Relaxed crystal structures

NaLiPb2 (R-3m), relaxed in r2SCAN+rVV10:
{"group": "R-3m", "cell": {"a": 4.984, "c": 14.334}, "sites": [["Pb", "6c", 0, 0, 0.2259], ["Na", "3a", 0, 0, 0], ["Li", "3b", 0, 0, 0.5]]}

NaPb (R-3m), relaxed in r2SCAN+rVV10:
{"group": "R-3m", "cell": {"a": 5.273, "c": 13.762}, "sites": [["Pb", "6c", 0, 0, 0.2304], ["Na", "3a", 0, 0, 0], ["Na", "3b", 0, 0, 0.5]]}

HgBi (R-3m), relaxed in r2SCAN+rVV10:
{"group": "R-3m", "cell": {"a": 5.185, "c": 6.981}, "sites": [["Hg", "3a", 0, 0, 0], ["Bi", "3b", 0, 0, 0.5]]}

KPb (R-3m), relaxed in r2SCAN+rVV10:
{"group": "R-3m", "cell": {"a": 5.64, "c": 16.665}, "sites": [["Pb", "6c", 0, 0, 0.2139], ["K", "3a", 0, 0, 0], ["K", "3b", 0, 0, 0.5]]}

SrTl (Pm-3m), relaxed in r2SCAN+rVV10:
{"group": "Pm-3m", "cell": {"a": 4.032}, "sites": [["Sr", "1a", 0, 0, 0], ["Tl", "1b", 0.5, 0.5, 0.5]]}

KNaPb2 (R-3m), relaxed in r2SCAN+rVV10:
{"group": "R-3m", "cell": {"a": 5.187, "c": 17.92}, "sites": [["Pb", "6c", 0, 0, 0.2112], ["K", "3a", 0, 0, 0], ["Na", "3b", 0, 0, 0.5]]}
